Relaxed point defects in Ga2SbP (I-42d)

Each is one defect in a periodic cell, named by the atoms that it adds and removes. Nearby atoms may have rearranged, and its site needn't be the most stable one. Unless it was free, the lattice is the bulk crystal's, which may come from another functional.

Mn in place of one Ga atom (Ga23MnP12Sb12, charge -1, atomic moments summing to 4.4 μB), loosely relaxed in r2SCAN:
48
Lattice="2.8977 -8.693 -5.7469 2.8977 8.693 -5.7469 8.693 -2.8977 5.7469" pbc="T T T"
Sb 5.785 -2.873 -8.636
P 8.72 -0.046 -8.569
Ga 4.352 -4.544 -7.209
Ga 7.258 -1.249 -7.164
Ga 4.349 1.251 -7.192
P 5.817 -5.757 -5.813
P 5.792 -0.001 -5.752
Sb 2.906 -8.673 -5.72
Sb 8.699 -2.908 -5.727
P 11.611 -0.006 -5.725
P 5.78 5.806 -5.745
Mn 4.703 -7.233 -4.298
Ga 7.014 -4.357 -4.322
Ga 12.815 -4.327 -4.344
Ga 4.548 -1.443 -4.315
Ga 10.361 -1.447 -4.303
Ga 7.04 1.456 -4.334
Ga 4.549 4.359 -4.314
Sb 2.897 -5.799 -2.893
Sb 8.68 -5.81 -2.869
P 5.78 -2.901 -2.881
P 11.585 -2.902 -2.872
Sb 2.89 0.001 -2.869
Sb 8.686 0.002 -2.876
P 5.812 2.909 -2.906
P 11.574 2.901 -2.877
Ga 4.355 1.7 -1.466
Ga 10.15 -9.943 -1.422
Ga 7.258 -7.506 -1.419
Ga 4.303 -4.13 -1.448
Ga 10.13 -4.13 -1.441
Ga 1.409 -1.652 -1.417
Ga 7.222 -1.664 -1.436
Ga 10.131 1.67 -1.435
Ga 7.241 4.138 -1.441
Sb 5.801 -5.793 -0.032
Sb 11.579 -5.797 -0.009
P 8.681 -2.895 -0.004
Sb 5.769 0.001 -0.009
Sb 11.581 0 -0.005
P 8.676 2.893 -0.005
Ga 7.449 -4.355 1.429
Ga 9.918 -1.444 1.442
Ga 7.442 1.444 1.43
Ga 9.929 -7.246 1.469
Ga 4.122 -1.462 1.464
Sb 5.811 -2.903 2.872
P 8.677 0.004 2.868

Mn in place of one Ga atom (Ga23MnP12Sb12, charge +1, atomic moments summing to 3.2 μB), relaxed in r2SCAN:
48
Lattice="2.8977 -8.693 -5.7469 2.8977 8.693 -5.7469 8.693 -2.8977 5.7469" pbc="T T T"
Sb 5.765 0.016 -11.409
Sb 5.767 2.865 -8.667
Sb 5.788 -2.881 -8.647
P 8.687 -0.06 -8.582
Ga 4.352 -4.541 -7.201
Ga 7.226 -1.257 -7.165
Ga 4.336 1.215 -7.193
P 5.813 -5.752 -5.754
P 5.786 5.778 -5.761
Sb 2.906 -2.888 -5.744
Sb 8.716 -2.897 -5.729
P 5.783 0 -5.749
Sb 2.904 2.907 -5.745
Mn 4.675 -7.253 -4.314
Ga 12.769 -4.356 -4.335
Ga 7.027 -4.32 -4.316
Ga 4.557 -1.439 -4.298
Ga 10.359 -1.429 -4.311
Ga 7.023 1.452 -4.32
Ga 4.567 4.345 -4.307
Sb 8.688 -5.798 -2.882
P 5.795 -2.892 -2.875
P 11.576 -2.904 -2.879
Sb 2.886 0.013 -2.862
Sb 8.685 0.009 -2.882
P 5.801 2.897 -2.878
Ga 7.237 -7.463 -1.456
Ga 4.351 -4.156 -1.474
Ga 10.14 -9.905 -1.434
Ga 10.131 -4.131 -1.444
Ga 7.237 -1.655 -1.437
Ga 1.444 -1.645 -1.409
Ga 4.345 1.687 -1.443
Ga 10.144 1.66 -1.445
Ga 7.239 4.132 -1.439
P 8.698 -8.683 -0.004
Sb 5.799 -5.798 -0.002
P 8.688 -2.898 -0.015
Sb 5.788 0.01 0.005
P 8.678 2.868 -0.009
Ga 9.917 -7.223 1.419
Ga 7.468 -4.341 1.422
Ga 4.121 -1.454 1.407
Ga 9.924 -1.457 1.427
Ga 7.453 1.436 1.446
P 8.695 -5.776 2.888
Sb 5.806 -2.895 2.881
P 8.708 -0.008 2.882

Mn in place of one Ga atom (Ga23MnP12Sb12, charge +1, atomic moments summing to 3.3 μB), loosely relaxed in HSE06:
48
Lattice="2.8977 -8.693 -5.7469 2.8977 8.693 -5.7469 8.693 -2.8977 5.7469" pbc="T T T"
Sb 5.8 -2.882 -8.634
P 8.706 -0.075 -8.56
Sb 5.735 2.875 -8.631
Ga 4.345 -4.528 -7.209
Ga 7.229 -1.266 -7.155
Ga 4.324 1.199 -7.182
P 5.829 -5.729 -5.782
Sb 2.902 2.905 -5.758
P 5.791 5.774 -5.756
Sb 8.716 -2.902 -5.731
Sb 14.436 -2.894 -5.683
P 5.786 -0.004 -5.738
Sb 8.687 2.897 -5.743
Mn 4.678 -7.248 -4.319
Ga 12.774 -4.367 -4.326
Ga 7.044 -4.32 -4.319
Ga 4.538 -1.44 -4.298
Ga 10.349 -1.429 -4.319
Ga 7.039 1.445 -4.314
Ga 4.549 4.344 -4.313
Sb 8.693 -5.799 -2.874
P 5.799 -2.887 -2.885
P 11.565 -2.906 -2.885
Sb 2.892 0.017 -2.851
Sb 8.692 -0.002 -2.878
P 5.806 2.905 -2.892
Sb 8.72 5.78 -2.855
Ga 4.359 -4.155 -1.475
Ga 10.134 -9.898 -1.443
Ga 7.241 -7.454 -1.445
Ga 10.124 -4.134 -1.442
Ga 1.451 -1.645 -1.411
Ga 7.237 -1.649 -1.439
Ga 10.14 1.648 -1.448
Ga 4.357 1.69 -1.45
Ga 7.236 4.137 -1.441
P 8.703 -8.677 0.003
Sb 11.593 -5.778 -0.009
P 8.689 -2.889 -0.011
Sb 5.78 0.001 0.001
P 8.679 2.87 -0.013
Ga 9.925 -7.21 1.42
Ga 7.462 -4.343 1.414
Ga 4.134 -1.466 1.42
Ga 9.938 -1.455 1.43
Ga 7.435 1.441 1.434
P 8.69 -5.772 2.891
P 8.702 0 2.869

Mn in place of one Ga atom (Ga23MnP12Sb12, atomic moments summing to 3.9 μB), relaxed in HSE06:
48
Lattice="2.8977 -8.693 -5.7469 2.8977 8.693 -5.7469 8.693 -2.8977 5.7469" pbc="T T T"
Sb 5.777 0.029 -11.46
Sb 5.788 -2.865 -8.653
Sb 5.775 2.879 -8.602
P 8.714 -0.048 -8.498
Ga 4.359 -4.525 -7.227
Ga 4.338 1.219 -7.179
Ga 7.241 -1.282 -7.14
P 5.813 -5.736 -5.809
Sb 8.71 -2.916 -5.709
P 5.784 -0.011 -5.732
Ga 12.811 -4.338 -4.357
Mn 4.695 -7.263 -4.304
Ga 7.029 -4.354 -4.318
Ga 4.535 -1.45 -4.299
Ga 10.363 -1.444 -4.306
Ga 7.042 1.45 -4.323
Ga 4.549 4.358 -4.321
Sb 8.68 -5.812 -2.867
P 5.785 -2.902 -2.877
P 11.583 -2.909 -2.876
Sb 2.883 0.008 -2.863
Sb 8.687 -0.005 -2.878
P 5.804 2.908 -2.903
Ga 10.151 -9.936 -1.451
Ga 4.346 1.697 -1.469
Ga 10.136 1.657 -1.451
Ga 7.278 -7.483 -1.4
Ga 4.337 -4.146 -1.446
Ga 10.128 -4.143 -1.446
Ga 7.224 -1.656 -1.437
Ga 1.408 -1.637 -1.427
Ga 7.238 4.147 -1.45
P 8.732 -8.704 0.023
Sb 5.804 -5.798 -0.008
Sb 11.593 -5.791 -0.014
P 2.876 -2.888 -0.012
P 8.685 -2.894 -0.01
Sb 5.764 0.014 -0.011
Sb 11.583 0.007 -0.004
P 8.674 2.885 -0.017
Ga 9.956 -7.243 1.436
Ga 7.45 -4.342 1.422
Ga 4.102 -1.429 1.431
Ga 9.926 -1.446 1.434
Ga 7.433 1.447 1.423
P 8.69 -5.793 2.864
Sb 5.796 -2.883 2.863
P 8.685 0.014 2.861

Mn in place of one Ga atom (Ga23MnP12Sb12, charge -1, atomic moments summing to 4.5 μB), relaxed in HSE06:
48
Lattice="2.8977 -8.693 -5.7469 2.8977 8.693 -5.7469 8.693 -2.8977 5.7469" pbc="T T T"
Sb 5.787 0.021 -11.468
Sb 5.787 -2.863 -8.649
P 8.735 -0.058 -8.542
Ga 4.358 -4.526 -7.215
Ga 7.26 -1.265 -7.16
Ga 4.345 1.264 -7.188
P 5.834 -5.735 -5.833
P 5.792 -0.002 -5.756
Sb 8.708 -2.908 -5.715
Ga 12.816 -4.331 -4.353
Mn 4.685 -7.235 -4.302
Ga 7.028 -4.354 -4.322
Ga 4.541 -1.439 -4.312
Ga 10.366 -1.443 -4.306
Ga 7.051 1.451 -4.335
Ga 4.545 4.361 -4.321
Sb 2.893 -5.798 -2.886
Sb 8.677 -5.811 -2.866
P 5.779 -2.903 -2.882
P 11.59 -2.901 -2.874
Sb 2.887 0.002 -2.861
Sb 8.688 -0.005 -2.877
P 5.814 2.906 -2.913
P 11.575 2.902 -2.883
Ga 4.359 1.697 -1.468
Ga 10.147 -9.956 -1.429
Ga 7.266 -7.5 -1.41
Ga 4.301 -4.141 -1.449
Ga 10.136 -4.141 -1.442
Ga 7.218 -1.656 -1.435
Ga 1.396 -1.64 -1.415
Ga 10.134 1.66 -1.438
Ga 7.241 4.142 -1.444
P 8.728 -8.695 0.023
Sb 5.801 -5.795 -0.033
Sb 11.584 -5.797 -0.002
P 2.882 -2.881 -0.007
P 8.682 -2.897 -0.01
Sb 5.759 0.002 -0.002
Sb 11.571 -0.003 0.009
P 8.669 2.883 -0.008
Ga 7.442 -4.353 1.427
Ga 9.916 -1.448 1.449
Ga 7.429 1.439 1.433
Ga 9.942 -7.246 1.477
Ga 4.116 -1.461 1.466
Sb 5.803 -2.901 2.857
P 8.676 0.006 2.874

Mn in place of one Ga atom (Ga23MnP12Sb12, charge -2, atomic moments summing to 4.1 μB), loosely relaxed in HSE06:
48
Lattice="2.8977 -8.693 -5.7469 2.8977 8.693 -5.7469 8.693 -2.8977 5.7469" pbc="T T T"
Sb 5.792 -2.864 -8.647
P 8.704 -0.019 -8.557
Ga 4.354 -4.522 -7.21
Ga 7.262 -1.249 -7.161
Ga 4.354 1.271 -7.185
P 5.827 -5.741 -5.845
P 5.794 -0.002 -5.756
Sb 8.707 -2.905 -5.728
Sb 14.472 -2.88 -5.735
Mn 4.691 -7.237 -4.331
Ga 7.017 -4.358 -4.326
Ga 12.815 -4.329 -4.338
Ga 4.547 -1.432 -4.303
Ga 10.363 -1.445 -4.298
Ga 7.046 1.448 -4.329
Ga 4.544 4.365 -4.322
Sb 2.935 -5.819 -2.879
Sb 8.671 -5.815 -2.874
P 5.78 -2.898 -2.882
P 11.586 -2.899 -2.868
Sb 2.881 0.002 -2.861
Sb 8.681 -0.008 -2.878
P 5.818 2.913 -2.924
P 11.571 2.888 -2.893
Ga 4.371 1.7 -1.468
Ga 10.147 -9.949 -1.432
Ga 7.256 -7.503 -1.399
Ga 10.138 -4.152 -1.437
Ga 4.31 -4.133 -1.432
Ga 1.383 -1.651 -1.413
Ga 7.212 -1.659 -1.423
Ga 10.129 1.658 -1.438
Ga 7.242 4.145 -1.445
P 8.725 -8.708 0.014
Sb 5.797 -5.799 -0.026
Sb 11.583 -5.797 0.012
P 2.879 -2.876 -0.012
P 8.685 -2.905 -0.014
Sb 5.762 0.006 0.005
Sb 11.572 0.003 -0.004
P 8.678 2.892 -0.017
Ga 7.447 -4.364 1.428
Ga 9.918 -1.451 1.445
Ga 7.439 1.45 1.434
Ga 9.95 -7.275 1.495
Ga 4.103 -1.451 1.49
Sb 5.807 -2.903 2.852
P 8.684 0.008 2.866

Mn in place of one Ga atom (Ga23MnP12Sb12, charge +4, atomic moments summing to 3.9 μB), relaxed in HSE06:
48
Lattice="2.8977 -8.693 -5.7469 2.8977 8.693 -5.7469 8.693 -2.8977 5.7469" pbc="T T T"
Sb 5.806 -2.88 -8.649
Sb 5.754 2.882 -8.627
P 8.717 -0.112 -8.526
Ga 4.31 -4.514 -7.252
Ga 4.33 1.192 -7.19
Ga 7.217 -1.297 -7.139
P 5.781 -5.721 -5.84
Sb 2.905 2.892 -5.755
Sb 8.716 -2.935 -5.72
Sb 14.467 -2.855 -5.71
P 5.798 -0.007 -5.731
P 11.594 0.01 -5.692
Mn 4.757 -7.235 -4.276
Ga 6.997 -4.364 -4.32
Ga 12.802 -4.336 -4.308
Ga 4.536 -1.455 -4.325
Ga 10.352 -1.47 -4.301
Ga 7.021 1.457 -4.336
Ga 4.557 4.344 -4.338
Sb 8.67 -5.806 -2.867
P 5.791 -2.904 -2.875
Sb 2.902 0.021 -2.885
Sb 8.704 0.018 -2.87
P 5.813 2.906 -2.888
P 11.573 -2.923 -2.849
P 11.602 2.929 -2.821
Ga 4.333 -4.142 -1.465
Ga 7.229 -1.662 -1.461
Ga 4.335 1.687 -1.483
Ga 7.25 4.119 -1.455
Ga 10.135 -9.87 -1.436
Ga 7.254 -7.502 -1.433
Ga 10.1 -4.145 -1.441
Ga 1.483 -1.622 -1.427
Ga 10.132 1.677 -1.442
Sb 5.815 -5.799 -0.009
Sb 11.581 -5.8 0
P 2.905 -2.895 0.003
P 8.679 -2.884 0.002
Sb 5.781 0.015 -0.024
P 8.686 2.9 0.009
Ga 9.912 -7.204 1.441
Ga 7.467 -4.349 1.427
Ga 4.138 -1.45 1.414
Ga 9.909 -1.439 1.414
Ga 7.434 1.441 1.411
Sb 5.821 -2.887 2.897
P 8.682 0.011 2.858

Mn in place of one Ga atom (Ga23MnP12Sb12, charge +2, atomic moments summing to 2.7 μB), loosely relaxed in HSE06:
48
Lattice="2.8977 -8.693 -5.7469 2.8977 8.693 -5.7469 8.693 -2.8977 5.7469" pbc="T T T"
Sb 5.806 -2.888 -8.631
Sb 5.753 2.894 -8.621
P 8.709 -0.093 -8.544
Ga 4.311 -4.527 -7.238
Ga 4.319 1.198 -7.18
Ga 7.227 -1.289 -7.137
P 5.777 -5.752 -5.816
Sb 2.908 2.908 -5.76
Sb 8.707 -2.941 -5.726
Sb 14.461 -2.858 -5.72
P 5.8 -0.001 -5.743
P 11.589 0.003 -5.723
Sb 8.694 2.898 -5.736
P 5.794 5.79 -5.739
Mn 4.71 -7.233 -4.262
Ga 7 -4.36 -4.305
Ga 12.803 -4.355 -4.303
Ga 4.541 -1.445 -4.32
Ga 10.334 -1.45 -4.306
Ga 7.037 1.446 -4.311
Ga 4.553 4.34 -4.314
Sb 8.683 -5.805 -2.872
P 5.795 -2.889 -2.884
P 11.575 -2.915 -2.876
Sb 2.899 0.012 -2.878
Sb 8.7 0.004 -2.875
P 5.8 2.901 -2.89
Sb 8.716 5.781 -2.842
Ga 10.133 -9.868 -1.454
Ga 4.36 -4.128 -1.451
Ga 4.348 1.671 -1.467
Ga 7.242 -7.462 -1.432
Ga 10.109 -4.133 -1.447
Ga 1.479 -1.642 -1.425
Ga 7.24 -1.645 -1.447
Ga 10.143 1.656 -1.444
Ga 7.238 4.123 -1.444
Sb 11.586 -5.788 -0.015
P 8.686 -2.888 -0.013
Sb 5.783 0.005 -0.01
P 8.7 2.891 -0.016
Ga 9.91 -7.205 1.422
Ga 7.47 -4.337 1.421
Ga 4.148 -1.451 1.423
Ga 9.933 -1.455 1.417
Ga 7.437 1.463 1.412
P 8.69 0.007 2.835
P 8.694 -5.769 2.901

Mn in place of one Ga atom (Ga23MnP12Sb12, charge -4, atomic moments summing to 3.1 μB), loosely relaxed in HSE06:
48
Lattice="2.8977 -8.693 -5.7469 2.8977 8.693 -5.7469 8.693 -2.8977 5.7469" pbc="T T T"
Sb 5.822 -2.781 -8.646
Ga 4.362 -4.524 -7.323
Ga 4.397 1.274 -7.186
Ga 7.437 -1.268 -7.103
P 5.829 -5.77 -6.04
Sb 2.926 -2.938 -5.796
P 5.842 -0.017 -5.776
Sb 2.956 -8.566 -5.667
Sb 8.556 -3.088 -5.522
Ga 12.849 -4.284 -4.372
Ga 4.6 -1.495 -4.361
Ga 10.355 -1.526 -4.414
Ga 7.093 1.465 -4.369
Mn 4.774 -7.05 -4.335
Ga 4.535 4.403 -4.304
Ga 6.278 -5.095 -3.82
Sb 2.928 -0.032 -2.956
P 5.879 2.949 -2.976
Sb 2.978 -5.771 -2.866
Sb 8.704 -5.754 -2.934
P 5.756 -2.936 -2.853
P 11.613 -2.876 -2.881
Sb 8.735 -0.018 -2.931
P 5.838 -8.593 -2.828
Ga 4.408 1.691 -1.587
Ga 10.181 -4.145 -1.455
Ga 7.237 -1.668 -1.462
Ga 10.133 1.685 -1.457
Ga 10.184 -9.917 -1.424
Ga 7.384 -7.48 -1.431
Ga 4.261 -4.045 -1.357
Ga 1.405 -1.559 -1.399
Ga 7.197 4.253 -1.403
Sb 5.845 -5.776 -0.087
Sb 5.771 0.018 -0.072
P 8.683 2.941 -0.053
P 8.76 -8.696 0.047
P 8.712 -2.898 -0.042
P 2.852 -2.794 0.044
Sb 11.583 0.025 -0.02
Ga 7.449 -4.331 1.42
Ga 9.929 -1.441 1.414
Ga 7.431 1.481 1.367
Ga 9.987 -7.242 1.508
Ga 4.118 -1.342 1.494
Sb 5.807 -2.846 2.843
P 8.651 0.02 2.783
P 8.704 -5.753 2.863

Mn in place of one Ga atom (Ga23MnP12Sb12, charge -3, atomic moments summing to 3.5 μB), loosely relaxed in HSE06:
48
Lattice="2.8977 -8.693 -5.7469 2.8977 8.693 -5.7469 8.693 -2.8977 5.7469" pbc="T T T"
Sb 5.804 -2.814 -8.641
P 8.738 0.02 -8.544
Ga 4.352 -4.534 -7.298
Ga 4.391 1.286 -7.198
Ga 7.384 -1.296 -7.104
P 5.854 -5.765 -6.045
P 5.839 -0.004 -5.782
Sb 2.968 -8.564 -5.669
P 5.749 5.88 -5.7
Sb 8.572 -3.05 -5.531
Ga 12.86 -4.278 -4.377
Ga 4.573 -1.464 -4.37
Ga 10.361 -1.498 -4.407
Ga 7.095 1.471 -4.374
Mn 4.793 -7.049 -4.301
Ga 4.537 4.388 -4.302
Ga 6.295 -4.949 -3.88
P 5.889 2.951 -2.971
Sb 2.965 -5.77 -2.875
Sb 8.688 -5.779 -2.946
P 11.619 -2.868 -2.893
Sb 2.922 -0.014 -2.941
Sb 8.715 -0.017 -2.92
P 5.716 -2.897 -2.845
Ga 4.438 1.685 -1.586
Ga 10.175 -4.145 -1.484
Ga 7.238 -1.675 -1.459
Ga 10.136 1.674 -1.465
Ga 10.193 -9.925 -1.429
Ga 7.36 -7.482 -1.436
Ga 4.248 -4.059 -1.369
Ga 1.408 -1.563 -1.403
Ga 7.204 4.243 -1.393
Sb 5.837 -5.766 -0.088
Sb 5.786 0.011 -0.061
P 8.776 -8.695 0.037
Sb 11.606 -5.831 -0.041
P 8.715 -2.909 -0.045
Sb 11.583 0.022 -0.012
P 8.701 2.933 -0.045
Ga 7.443 -4.327 1.422
Ga 9.934 -1.447 1.411
Ga 7.447 1.473 1.372
Ga 9.979 -7.241 1.502
Ga 4.131 -1.383 1.49
P 8.671 0.013 2.799
P 8.703 -5.755 2.863
Sb 5.814 -2.86 2.864
